Relaxed structures from a DFT study of SiCl4 adsorbed on Si-terminated IrSi(011) (axes b < a < c)

They can include metastable forms and reference structures, such as a clean host or a free molecule. Learned potentials proposed many of the starting structures, and made any amorphous part.

A slab (Cl4Ir48Si49), relaxed in rev-vdW-DF2 with the first 48 atoms held:
101
Lattice="13.176 0 0 -5.5698 11.9409 0 0 0 27.5" pbc="T T F"
Si 6.923 2.416 6
Si -0.296 2.818 6
Si 2.237 5.401 6
Si 8.194 5.803 6
Si -2.449 8.386 6
Si 3.507 8.788 6
Si 6.04 11.371 6
Si -1.179 11.774 6
Ir 0.398 0.6 6.788
Ir 4.62 2.107 6.788
Ir 8.888 3.585 6.788
Ir -0.066 5.092 6.788
Ir 4.201 6.571 6.788
Ir 8.423 8.078 6.788
Ir -0.485 9.556 6.788
Ir 3.737 11.063 6.788
Ir 6.696 0.194 7.05
Ir 10.963 1.672 7.05
Ir 2.009 3.179 7.05
Ir 6.277 4.657 7.05
Ir -2.677 6.164 7.05
Ir 1.59 7.643 7.05
Ir 5.812 9.15 7.05
Ir -3.096 10.628 7.05
Si 2.703 0.961 7.837
Si 8.66 1.364 7.837
Si 11.193 3.947 7.837
Si 3.973 4.349 7.837
Si 6.506 6.932 7.837
Si -0.713 7.334 7.837
Si 1.82 9.917 7.837
Si 7.777 10.319 7.837
Si 12.434 0.724 8.916
Si 5.215 1.126 8.916
Si 7.747 3.709 8.916
Si 0.528 4.111 8.916
Si 3.061 6.694 8.916
Si 9.018 7.096 8.916
Si -1.625 9.68 8.916
Si 4.331 10.082 8.916
Ir 10.131 0.415 9.704
Ir 1.222 1.894 9.704
Ir 5.444 3.401 9.704
Ir 9.712 4.879 9.704
Ir 0.758 6.386 9.704
Ir 5.025 7.864 9.704
Ir -3.929 9.371 9.704
Ir 0.339 10.849 9.704
Ir 7.526 1.504 9.913
Ir -1.375 2.979 9.913
Ir 2.837 4.488 9.909
Ir 7.114 5.965 9.911
Ir -1.847 7.476 9.912
Ir 2.428 8.95 9.912
Ir 6.643 10.462 9.912
Ir -2.259 11.933 9.912
Si 3.515 2.273 10.746
Si -1.171 5.26 10.75
Si 4.815 5.641 10.749
Si 7.318 8.246 10.748
Si 0.135 8.625 10.749
Si 9.507 2.654 10.751
Si 2.632 11.23 10.752
Si -4.551 11.61 10.752
Si 0.125 2.166 11.883
Si 6.161 2.518 11.882
Si 8.618 5.15 11.882
Si 1.47 5.508 11.882
Si 3.93 8.142 11.884
Si -3.214 8.497 11.883
Si -0.755 11.122 11.884
Si 5.273 11.479 11.884
Ir 6.867 0.31 12.605
Ir 10.998 1.876 12.601
Ir 2.179 3.296 12.594
Ir 6.312 4.86 12.589
Ir -2.507 6.282 12.599
Ir 1.625 7.846 12.598
Ir 5.985 9.268 12.6
Ir -3.06 10.833 12.604
Ir 4.217 1.37 12.812
Ir 8.393 2.908 12.818
Ir -0.468 4.356 12.815
Ir 3.708 5.896 12.821
Ir 8.024 7.34 12.812
Ir -0.98 8.88 12.816
Ir 3.335 10.327 12.819
Ir 7.509 11.866 12.817
Si 9.119 0.67 13.422
Si 1.882 1.085 13.422
Si 4.433 3.653 13.399
Si 10.372 4.069 13.421
Si -0.256 6.641 13.418
Si 5.694 7.052 13.406
Si 8.236 9.625 13.418
Si 0.999 10.038 13.422
Cl 2.629 6.129 16.165
Cl 4.685 3.556 16.665
Cl 5.852 6.67 16.784
Si 4.249 5.479 17.208
Cl 3.874 5.537 19.204

A slab (Cl4Ir48Si49), relaxed in rev-vdW-DF2 with the first 48 atoms held:
101
Lattice="13.176 0 0 -5.5698 11.9409 0 0 0 27.5" pbc="T T F"
Si 6.923 2.416 6
Si -0.296 2.818 6
Si 2.237 5.401 6
Si 8.194 5.803 6
Si -2.449 8.386 6
Si 3.507 8.788 6
Si 6.04 11.371 6
Si -1.179 11.774 6
Ir 0.398 0.6 6.788
Ir 4.62 2.107 6.788
Ir 8.888 3.585 6.788
Ir -0.066 5.092 6.788
Ir 4.201 6.571 6.788
Ir 8.423 8.078 6.788
Ir -0.485 9.556 6.788
Ir 3.737 11.063 6.788
Ir 6.696 0.194 7.05
Ir 10.963 1.672 7.05
Ir 2.009 3.179 7.05
Ir 6.277 4.657 7.05
Ir -2.677 6.164 7.05
Ir 1.59 7.643 7.05
Ir 5.812 9.15 7.05
Ir -3.096 10.628 7.05
Si 2.703 0.961 7.837
Si 8.66 1.364 7.837
Si 11.193 3.947 7.837
Si 3.973 4.349 7.837
Si 6.506 6.932 7.837
Si -0.713 7.334 7.837
Si 1.82 9.917 7.837
Si 7.777 10.319 7.837
Si 12.434 0.724 8.916
Si 5.215 1.126 8.916
Si 7.747 3.709 8.916
Si 0.528 4.111 8.916
Si 3.061 6.694 8.916
Si 9.018 7.096 8.916
Si -1.625 9.68 8.916
Si 4.331 10.082 8.916
Ir 10.131 0.415 9.704
Ir 1.222 1.894 9.704
Ir 5.444 3.401 9.704
Ir 9.712 4.879 9.704
Ir 0.758 6.386 9.704
Ir 5.025 7.864 9.704
Ir -3.929 9.371 9.704
Ir 0.339 10.849 9.704
Ir 7.526 1.505 9.913
Ir -1.375 2.979 9.911
Ir 2.839 4.491 9.913
Ir 7.114 5.962 9.912
Ir -1.847 7.476 9.912
Ir 2.426 8.947 9.912
Ir 6.643 10.462 9.909
Ir -2.259 11.934 9.914
Si 9.507 2.655 10.749
Si 7.32 8.245 10.742
Si 3.515 2.275 10.751
Si -1.171 5.26 10.75
Si 4.82 5.639 10.751
Si 0.133 8.625 10.75
Si 2.632 11.229 10.751
Si -4.554 11.611 10.753
Si 0.127 2.168 11.883
Si 6.155 2.523 11.884
Si 8.616 5.151 11.883
Si 1.469 5.509 11.884
Si 3.924 8.138 11.882
Si -3.216 8.495 11.882
Si -0.76 11.124 11.883
Si 5.273 11.481 11.881
Ir 6.864 0.311 12.602
Ir 10.998 1.879 12.598
Ir 2.179 3.297 12.602
Ir 6.31 4.861 12.6
Ir -2.508 6.282 12.599
Ir 1.623 7.848 12.602
Ir 5.984 9.265 12.58
Ir -3.064 10.832 12.604
Ir 4.216 1.372 12.816
Ir 8.391 2.91 12.816
Ir -0.469 4.358 12.816
Ir 3.704 5.896 12.818
Ir 8.02 7.341 12.809
Ir -0.983 8.879 12.816
Ir 3.335 10.329 12.817
Ir 7.506 11.865 12.82
Si 9.115 0.675 13.413
Si 1.882 1.084 13.422
Si 4.431 3.656 13.42
Si 10.371 4.069 13.42
Si -0.256 6.641 13.421
Si 5.686 7.055 13.413
Si 8.233 9.623 13.413
Si 0.994 10.041 13.417
Cl 3.817 9.069 16.187
Cl 5.814 11.743 16.201
Cl 7.061 8.73 16.861
Si 5.433 9.941 17.075
Cl 5.05 10.211 19.055

A slab (Cl4Ir48Si49), relaxed in rev-vdW-DF2 with the first 48 atoms held:
101
Lattice="13.176 0 0 -5.5698 11.9409 0 0 0 27.5" pbc="T T F"
Si 6.923 2.416 6
Si -0.296 2.818 6
Si 2.237 5.401 6
Si 8.194 5.803 6
Si -2.449 8.386 6
Si 3.507 8.788 6
Si 6.04 11.371 6
Si -1.179 11.774 6
Ir 0.398 0.6 6.788
Ir 4.62 2.107 6.788
Ir 8.888 3.585 6.788
Ir -0.066 5.092 6.788
Ir 4.201 6.571 6.788
Ir 8.423 8.078 6.788
Ir -0.485 9.556 6.788
Ir 3.737 11.063 6.788
Ir 6.696 0.194 7.05
Ir 10.963 1.672 7.05
Ir 2.009 3.179 7.05
Ir 6.277 4.657 7.05
Ir -2.677 6.164 7.05
Ir 1.59 7.643 7.05
Ir 5.812 9.15 7.05
Ir -3.096 10.628 7.05
Si 2.703 0.961 7.837
Si 8.66 1.364 7.837
Si 11.193 3.947 7.837
Si 3.973 4.349 7.837
Si 6.506 6.932 7.837
Si -0.713 7.334 7.837
Si 1.82 9.917 7.837
Si 7.777 10.319 7.837
Si 12.434 0.724 8.916
Si 5.215 1.126 8.916
Si 7.747 3.709 8.916
Si 0.528 4.111 8.916
Si 3.061 6.694 8.916
Si 9.018 7.096 8.916
Si -1.625 9.68 8.916
Si 4.331 10.082 8.916
Ir 10.131 0.415 9.704
Ir 1.222 1.894 9.704
Ir 5.444 3.401 9.704
Ir 9.712 4.879 9.704
Ir 0.758 6.386 9.704
Ir 5.025 7.864 9.704
Ir -3.929 9.371 9.704
Ir 0.339 10.849 9.704
Ir 7.525 1.505 9.912
Ir -1.375 2.978 9.912
Ir 2.839 4.491 9.913
Ir 7.113 5.962 9.912
Ir -1.846 7.478 9.909
Ir 2.428 8.95 9.913
Ir 6.642 10.461 9.913
Ir -2.258 11.934 9.913
Si 9.506 2.654 10.748
Si -1.17 5.26 10.743
Si 3.515 2.275 10.75
Si 4.82 5.64 10.752
Si 7.317 8.244 10.751
Si 0.135 8.625 10.751
Si 2.631 11.231 10.751
Si -4.552 11.61 10.75
Si 0.128 2.166 11.883
Si 6.155 2.525 11.884
Si 8.609 5.155 11.882
Si 1.473 5.511 11.883
Si 3.929 8.14 11.884
Si -3.218 8.496 11.882
Si -0.756 11.126 11.884
Si 5.272 11.477 11.884
Ir 6.866 0.313 12.602
Ir 10.997 1.875 12.597
Ir 2.179 3.298 12.6
Ir 6.31 4.863 12.604
Ir -2.506 6.28 12.583
Ir 1.624 7.847 12.604
Ir 5.982 9.268 12.605
Ir -3.061 10.833 12.602
Ir 4.217 1.373 12.816
Ir 8.391 2.911 12.815
Ir -0.469 4.356 12.809
Ir 3.705 5.895 12.819
Ir 8.021 7.345 12.817
Ir -0.984 8.88 12.815
Ir 3.333 10.329 12.817
Ir 7.508 11.866 12.816
Si 9.119 0.672 13.422
Si 1.882 1.084 13.42
Si 4.43 3.656 13.421
Si 10.374 4.068 13.402
Si -0.259 6.64 13.41
Si 5.683 7.055 13.422
Si 8.235 9.63 13.418
Si 0.997 10.039 13.42
Cl 8.893 6.911 16.337
Cl 10.532 4.037 16.699
Cl -0.98 6.92 16.815
Si -2.736 5.995 17.285
Cl 10.161 6.068 19.299

A slab (Cl4Ir48Si49), relaxed in rev-vdW-DF2 with the first 48 atoms held:
101
Lattice="13.176 0 0 -5.5698 11.9409 0 0 0 27.5" pbc="T T F"
Si 6.923 2.416 6
Si -0.296 2.818 6
Si 2.237 5.401 6
Si 8.194 5.803 6
Si -2.449 8.386 6
Si 3.507 8.788 6
Si 6.04 11.371 6
Si -1.179 11.774 6
Ir 0.398 0.6 6.788
Ir 4.62 2.107 6.788
Ir 8.888 3.585 6.788
Ir -0.066 5.092 6.788
Ir 4.201 6.571 6.788
Ir 8.423 8.078 6.788
Ir -0.485 9.556 6.788
Ir 3.737 11.063 6.788
Ir 6.696 0.194 7.05
Ir 10.963 1.672 7.05
Ir 2.009 3.179 7.05
Ir 6.277 4.657 7.05
Ir -2.677 6.164 7.05
Ir 1.59 7.643 7.05
Ir 5.812 9.15 7.05
Ir -3.096 10.628 7.05
Si 2.703 0.961 7.837
Si 8.66 1.364 7.837
Si 11.193 3.947 7.837
Si 3.973 4.349 7.837
Si 6.506 6.932 7.837
Si -0.713 7.334 7.837
Si 1.82 9.917 7.837
Si 7.777 10.319 7.837
Si 12.434 0.724 8.916
Si 5.215 1.126 8.916
Si 7.747 3.709 8.916
Si 0.528 4.111 8.916
Si 3.061 6.694 8.916
Si 9.018 7.096 8.916
Si -1.625 9.68 8.916
Si 4.331 10.082 8.916
Ir 10.131 0.415 9.704
Ir 1.222 1.894 9.704
Ir 5.444 3.401 9.704
Ir 9.712 4.879 9.704
Ir 0.758 6.386 9.704
Ir 5.025 7.864 9.704
Ir -3.929 9.371 9.704
Ir 0.339 10.849 9.704
Ir 7.524 1.504 9.912
Ir -1.374 2.979 9.908
Ir 2.839 4.491 9.911
Ir 7.114 5.964 9.912
Ir -1.847 7.475 9.914
Ir 2.428 8.95 9.913
Ir 6.641 10.459 9.912
Ir -2.259 11.934 9.913
Si 3.516 2.275 10.749
Si 9.505 2.656 10.742
Si -1.171 5.259 10.753
Si 4.82 5.64 10.75
Si 7.319 8.245 10.751
Si 0.135 8.625 10.751
Si 2.632 11.23 10.751
Si -4.554 11.61 10.752
Si 0.128 2.169 11.881
Si 6.154 2.523 11.883
Si 8.616 5.155 11.882
Si 1.47 5.51 11.883
Si 3.931 8.139 11.884
Si -3.215 8.492 11.883
Si -0.757 11.123 11.884
Si 5.275 11.475 11.882
Ir 6.866 0.311 12.6
Ir 10.995 1.877 12.58
Ir 2.183 3.299 12.597
Ir 6.311 4.861 12.6
Ir -2.506 6.281 12.604
Ir 1.626 7.847 12.602
Ir 5.984 9.267 12.603
Ir -3.062 10.831 12.602
Ir 4.219 1.372 12.816
Ir 8.391 2.909 12.809
Ir -0.468 4.356 12.821
Ir 3.706 5.895 12.816
Ir 8.021 7.341 12.817
Ir -0.98 8.88 12.816
Ir 3.336 10.328 12.818
Ir 7.51 11.867 12.818
Si 9.118 0.673 13.413
Si 1.887 1.083 13.413
Si 4.432 3.656 13.42
Si 10.369 4.066 13.412
Si -0.255 6.642 13.422
Si 5.685 7.053 13.421
Si 8.238 9.624 13.418
Si 0.999 10.039 13.42
Cl 0.158 2.817 16.19
Cl 6.153 11.837 16.208
Cl 10.076 2.72 16.851
Si 11.85 1.737 17.076
Cl 12.252 1.522 19.059

A slab (Cl4Ir48Si49), relaxed in rev-vdW-DF2 with the first 48 atoms held:
101
Lattice="13.176 0 0 -5.5698 11.9409 0 0 0 27.5" pbc="T T F"
Si 6.923 2.416 6
Si -0.296 2.818 6
Si 2.237 5.401 6
Si 8.194 5.803 6
Si -2.449 8.386 6
Si 3.507 8.788 6
Si 6.04 11.371 6
Si -1.179 11.774 6
Ir 0.398 0.6 6.788
Ir 4.62 2.107 6.788
Ir 8.888 3.585 6.788
Ir -0.066 5.092 6.788
Ir 4.201 6.571 6.788
Ir 8.423 8.078 6.788
Ir -0.485 9.556 6.788
Ir 3.737 11.063 6.788
Ir 6.696 0.194 7.05
Ir 10.963 1.672 7.05
Ir 2.009 3.179 7.05
Ir 6.277 4.657 7.05
Ir -2.677 6.164 7.05
Ir 1.59 7.643 7.05
Ir 5.812 9.15 7.05
Ir -3.096 10.628 7.05
Si 2.703 0.961 7.837
Si 8.66 1.364 7.837
Si 11.193 3.947 7.837
Si 3.973 4.349 7.837
Si 6.506 6.932 7.837
Si -0.713 7.334 7.837
Si 1.82 9.917 7.837
Si 7.777 10.319 7.837
Si 12.434 0.724 8.916
Si 5.215 1.126 8.916
Si 7.747 3.709 8.916
Si 0.528 4.111 8.916
Si 3.061 6.694 8.916
Si 9.018 7.096 8.916
Si -1.625 9.68 8.916
Si 4.331 10.082 8.916
Ir 10.131 0.415 9.704
Ir 1.222 1.894 9.704
Ir 5.444 3.401 9.704
Ir 9.712 4.879 9.704
Ir 0.758 6.386 9.704
Ir 5.025 7.864 9.704
Ir -3.929 9.371 9.704
Ir 0.339 10.849 9.704
Ir 7.526 1.506 9.913
Ir -1.376 2.977 9.912
Ir 2.839 4.49 9.912
Ir 7.113 5.962 9.912
Ir -1.847 7.477 9.908
Ir 2.427 8.949 9.914
Ir 6.643 10.461 9.913
Ir -2.258 11.934 9.911
Si -1.169 5.259 10.742
Si -4.553 11.611 10.749
Si 3.515 2.275 10.75
Si 9.506 2.654 10.751
Si 4.82 5.64 10.751
Si 7.319 8.244 10.752
Si 0.133 8.625 10.753
Si 2.631 11.231 10.751
Si 0.127 2.166 11.883
Si 6.156 2.525 11.884
Si 8.611 5.153 11.882
Si 1.472 5.51 11.882
Si 3.927 8.139 11.883
Si -3.216 8.496 11.881
Si -0.756 11.125 11.883
Si 5.272 11.479 11.884
Ir 6.866 0.313 12.602
Ir 10.997 1.876 12.6
Ir 2.179 3.297 12.6
Ir 6.311 4.863 12.604
Ir -2.505 6.28 12.579
Ir 1.623 7.847 12.605
Ir 5.982 9.267 12.602
Ir -3.061 10.836 12.596
Ir 4.218 1.373 12.816
Ir 8.391 2.911 12.819
Ir -0.469 4.356 12.809
Ir 3.704 5.894 12.817
Ir 8.022 7.345 12.818
Ir -0.983 8.881 12.821
Ir 3.334 10.329 12.816
Ir 7.508 11.866 12.816
Si 9.118 0.671 13.42
Si 1.882 1.084 13.42
Si 4.431 3.656 13.421
Si 10.373 4.07 13.413
Si -0.256 6.638 13.411
Si 5.681 7.056 13.419
Si 8.233 9.631 13.413
Si 0.999 10.04 13.422
Cl 8.601 6.136 16.215
Cl -2.61 8.831 16.185
Cl -1.317 5.836 16.845
Si -2.957 7.03 17.074
Cl -3.315 7.305 19.058
